Relaxed surfaces of GaCa4Se3 (Cmcm)

Miller indices refer to the conventional cell with roughly a = 4.2 Å, b = 48.2 Å, c = 4.2 Å. A slab's termination, or an adsorbate's site, needn't be the most stable one. Unless it was free, the lattice is the bulk crystal's, which may come from another functional.

A (010) slab (8 Ca, 2 Ga and 6 Se atoms), relaxed in r2SCAN with the first 8 atoms held:
16
Lattice="4.1576 0 0 0 4.2417 0 0 0 36.001" pbc="T T F"
Ca 2.079 3.181 13.576
Se 0 1.06 13.657
Ca 0 1.06 16.6
Se 2.079 3.181 16.57
Ca 2.079 3.181 19.544
Se 0 1.06 19.556
Ca 0 1.06 22.523
Se 2.079 3.181 22.511
Ca 0 3.181 7.488
Ga 2.079 1.06 8.404
Ga 2.079 3.181 9.934
Ca 0 1.06 10.777
Se 0 1.06 25.473
Ca 2.079 3.181 25.504
Ca 0 1.06 28.365
Se 2.079 3.181 28.495

A (010) slab (8 Ca, 2 Ga and 6 Se atoms), relaxed in r2SCAN with the first 8 atoms held:
16
Lattice="4.1576 0 0 0 4.2417 0 0 0 35.8875" pbc="T T F"
Ga 2.079 3.181 12.832
Ca 0 1.06 13.657
Se 0 1.06 16.537
Ca 2.079 3.181 16.456
Ca 0 1.06 19.48
Se 2.079 3.181 19.45
Se 0 1.06 22.436
Ca 2.079 3.181 22.424
Se 0 3.181 7.492
Ca 2.079 1.06 7.766
Ca 0 3.181 10.388
Ga 2.079 1.06 11.252
Ca 0 1.06 25.423
Se 2.079 3.181 25.382
Ca 2.079 3.181 28.277
Se 0 1.06 28.412

A (111) slab (32 Ca, 8 Ga and 24 Se atoms), relaxed in r2SCAN:
64
Lattice="5.9395 0 0 1.4551 23.8271 0 0 0 25.2911" pbc="T T F"
Ca 3.729 2.006 7.587
Ga 0.776 1.15 7.68
Se 3.708 4.87 7.682
Ca 0.739 4.822 7.853
Se 0.733 7.768 7.889
Ca 3.702 7.79 8.037
Se 3.698 10.731 8.069
Ca 0.728 10.715 8.207
Se 6.662 13.669 8.245
Ca 3.692 13.673 8.387
Se 3.686 16.638 8.428
Ca 6.656 16.6 8.57
Se 6.647 19.54 8.595
Ca 3.677 19.585 8.734
Ga 3.643 23.242 8.738
Ca 6.608 22.413 8.845
Ga 3.675 1.001 10.443
Ca 0.686 1.798 10.595
Ca 3.69 4.551 10.676
Se 0.723 4.67 10.744
Ca 0.729 7.596 10.877
Se 3.698 7.554 10.916
Ca 3.697 10.528 11.048
Se 0.728 10.539 11.098
Ca 6.664 13.5 11.226
Se 3.694 13.485 11.277
Ca 3.689 16.446 11.409
Se 6.659 16.462 11.456
Se 3.685 19.387 11.632
Ca 6.654 19.472 11.579
Ca 3.679 22.294 11.741
Ga 6.624 23.07 11.881
Ga 0.77 0.758 13.41
Ca 3.716 1.533 13.55
Ca 0.74 4.355 13.712
Se 3.71 4.44 13.659
Se 0.735 7.365 13.835
Ca 3.705 7.381 13.882
Se 3.701 10.342 14.014
Ca 0.731 10.327 14.065
Ca 3.697 13.3 14.243
Se 6.667 13.289 14.193
Ca 6.666 16.231 14.414
Se 3.696 16.273 14.375
Se 6.671 19.157 14.547
Ca 3.705 19.277 14.615
Ca 6.709 22.029 14.696
Ga 3.72 22.826 14.848
Ca 0.786 1.414 16.446
Ga 3.751 0.585 16.553
Ca 3.718 4.242 16.557
Se 0.747 4.287 16.696
Ca 0.739 7.227 16.721
Se 3.709 7.189 16.863
Ca 3.702 10.154 16.904
Se 0.733 10.158 17.046
Ca 6.667 13.112 17.084
Se 3.697 13.096 17.222
Ca 3.693 16.037 17.254
Se 6.662 16.059 17.402
Ca 6.656 19.005 17.438
Se 3.686 18.957 17.609
Ga 6.619 22.677 17.611
Ca 3.665 21.821 17.704

A (101) slab (56 Ca, 14 Ga and 42 Se atoms), relaxed in r2SCAN:
112
Lattice="5.9395 0 0 0 47.5617 0 0 0 23.9275" pbc="T T F"
Se 5.238 28.315 7.438
Se 2.268 43.028 7.438
Ca 5.176 25.444 7.505
Se 2.282 31.223 7.471
Se 5.257 34.199 7.464
Se 2.287 37.143 7.464
Se 5.251 40.12 7.471
Ca 2.206 45.899 7.505
Ca 2.266 28.264 7.619
Ca 5.251 31.255 7.609
Ca 2.287 34.187 7.607
Ca 5.257 37.156 7.607
Ca 2.282 40.087 7.609
Ca 5.235 43.078 7.619
Ga 2.191 24.621 7.683
Ga 5.161 46.721 7.683
Ga 0.698 0.823 8.901
Se 3.754 4.546 8.95
Se 0.784 19.235 8.95
Ga 3.667 22.958 8.901
Ca 3.687 1.675 8.961
Se 0.8 7.447 8.957
Se 3.777 10.419 8.957
Se 0.807 13.362 8.957
Se 3.77 16.334 8.957
Ca 0.717 22.106 8.961
Ca 0.781 4.496 9.07
Ca 3.77 7.477 9.083
Ca 0.807 10.409 9.076
Ca 3.777 13.372 9.076
Ca 0.801 16.304 9.083
Ca 3.751 19.285 9.07
Ga 5.266 24.585 10.401
Ca 5.253 28.2 10.43
Ca 2.283 43.143 10.43
Ga 2.296 46.757 10.401
Se 2.285 28.298 10.516
Ca 2.292 31.237 10.46
Se 5.262 31.209 10.497
Se 2.295 34.195 10.503
Ca 5.265 34.182 10.451
Se 5.265 37.148 10.503
Ca 2.295 37.16 10.451
Se 2.292 40.134 10.497
Ca 5.262 40.106 10.46
Se 5.255 43.044 10.516
Ca 2.271 25.404 10.582
Ca 5.24 45.939 10.582
Ga 3.787 0.872 11.964
Ca 0.817 1.598 11.964
Ca 3.787 4.398 11.964
Se 0.817 4.506 11.964
Se 3.787 7.426 11.964
Ca 0.817 7.454 11.964
Se 0.817 10.413 11.964
Ca 3.787 10.401 11.964
Ca 0.817 13.379 11.964
Se 3.787 13.368 11.964
Ca 3.787 16.327 11.964
Se 0.817 16.355 11.964
Se 3.787 19.275 11.964
Ca 0.817 19.383 11.964
Ca 3.787 22.183 11.964
Ga 0.817 22.909 11.964
Ca 5.302 25.404 13.345
Ca 2.333 45.939 13.345
Se 5.288 28.298 13.412
Se 2.311 31.209 13.43
Se 5.278 34.195 13.425
Se 2.308 37.148 13.425
Se 5.281 40.134 13.43
Se 2.318 43.044 13.412
Ga 2.307 24.585 13.526
Ca 2.32 28.2 13.497
Ca 5.281 31.237 13.468
Ca 2.308 34.182 13.477
Ca 5.278 37.16 13.477
Ca 2.311 40.106 13.468
Ca 5.29 43.143 13.497
Ga 5.277 46.757 13.526
Ca 3.803 7.477 14.844
Ca 0.833 16.304 14.844
Ca 0.852 4.496 14.858
Ca 0.827 10.409 14.852
Ca 3.796 13.372 14.852
Ca 3.822 19.285 14.858
Ga 0.936 0.823 15.027
Ca 3.886 1.675 14.966
Se 3.82 4.546 14.978
Se 0.833 7.447 14.97
Se 3.797 10.419 14.97
Se 0.827 13.362 14.97
Se 3.803 16.334 14.97
Se 0.85 19.235 14.978
Ca 0.916 22.106 14.966
Ga 3.906 22.958 15.027
Ga 5.382 24.621 16.244
Ga 2.412 46.721 16.244
Ca 5.307 28.264 16.309
Ca 2.322 31.255 16.318
Ca 5.286 34.187 16.321
Ca 2.316 37.156 16.321
Ca 5.291 40.087 16.318
Ca 2.338 43.078 16.309
Ca 2.397 25.444 16.423
Ca 5.367 45.899 16.423
Se 2.335 28.315 16.489
Se 5.291 31.223 16.456
Se 2.316 34.199 16.463
Se 5.286 37.143 16.463
Se 2.322 40.12 16.456
Se 5.305 43.028 16.489
